Orthorhombic FrK3F4 from first principles

FrK3F4 was modelled from FrK3Cl4 (Cmmm; itself a constructed crystal) by replacing Cl by F.

How was it computed?
The geometry is from HSE06 (our DFT code, 480 eV cutoff) under symmetry constraints. Values from r2SCAN (our DFT code), r2SCAN+SOC (our DFT code) and the hybrid HISS+SOC (our DFT code) follow a separate relaxation.

Computing times, on virtual CPUs of a shared AMD EPYC server
Method | k-points | One run
HSE06 (our DFT code) | 4×4×6 | 53 s on 2 CPUs
r2SCAN (our DFT code) | 4×4×6 | 28 s on 1 CPU
r2SCAN+SOC (our DFT code) | 4×4×6 | 46 s on 2 CPUs
rMGGAC (VASP) | 4×4×6 | not given
HISS+SOC (our DFT code) | 3×3×4 | 3.9 min on 8 CPUs
HSE06+BSE (VASP) | 4×4×7 | not given
One run is the wall time to compute the 8-atom cell from scratch, at fixed geometry with those k-points, plus any analysis of its bands, orbitals and charges, which differs between methods. Semilocal runs correct the energies, forces and stresses of HISS+SOC (our DFT code) for a coarse k-mesh, and a single run's time leaves them out. The time of a method with +BSE in its name includes its semilocal bands and screening, but not the run whose gap it borrows.

HISS is a doubly range-separated hybrid on PBE, with exact exchange only at middle range.

What does the calculation predict?
Band gap (eV): HSE06 gives 6.97, r2SCAN gives 5.88, r2SCAN+SOC gives 5.71, HISS+SOC gives 7.61
Formation energy (eV/atom): HSE06 gives −2.702, r2SCAN gives −2.844, r2SCAN+SOC gives −2.844
Volume per atom (Å³): HSE06 gives 22.14, r2SCAN gives 21.52, r2SCAN+SOC gives 21.50, HISS+SOC gives 21.75
Bulk modulus (GPa): HISS+SOC gives 29
Harmonic-mean electron mass (m_e): r2SCAN gives 0.462, r2SCAN+SOC gives 0.463
Shear modulus (GPa): HISS+SOC gives 15
Debye temperature from elasticity (K): HISS+SOC gives 229

In HSE06 the gap is indirect. Excitons were added by the Bethe-Salpeter equation (HSE06+BSE, in VASP), on PBEsol bands moved rigidly to the gap of HSE06. In tests, such excitons' binding energies lay up to 35% above those of published calculations. The ions are held still. In a polar crystal their screening weakens the real binding, at times severalfold if it is well under 1 eV. The equation's k-mesh and limited bands can put its refractive index 5% off, or 10% near the absorption edge. HSE06's gap is often 1 to 3 eV too narrow in a wide-gap crystal, and about 1 eV in a thin film, which puts the excitons too low by as much, and an index up to 15% too high. In HSE06+BSE, the lowest direct exciton's binding energy is 1.31 eV, the lowest bright exciton's energy is 5.80 eV and the mean refractive index at 589 nm is 1.53. The binding energy counts from the smallest direct gap, and that exciton is bright.

What is known of its stability?
At 0 K, HSE06 finds no imaginary vibration at the zone centre.

Where are the atoms?
data_FrK3F4
_symmetry_space_group_name_H-M 'Cmmm'
_symmetry_Int_Tables_number 65
_cell_length_a 7.956
_cell_length_b 11.225
_cell_length_c 3.966
_cell_angle_alpha 90
_cell_angle_beta 90
_cell_angle_gamma 90
loop_
_atom_site_label
_atom_site_fract_x
_atom_site_fract_y
_atom_site_fract_z
F1 0.2744 0 0.5
F2 0 0.2611 0
K1 0 0.5 0
K2 0.25 0.25 0.5
Fr1 0 0 0

Fr has 6 F at 2.93 to 2.95 Å; K has 6 F at 2.67 to 2.81 Å.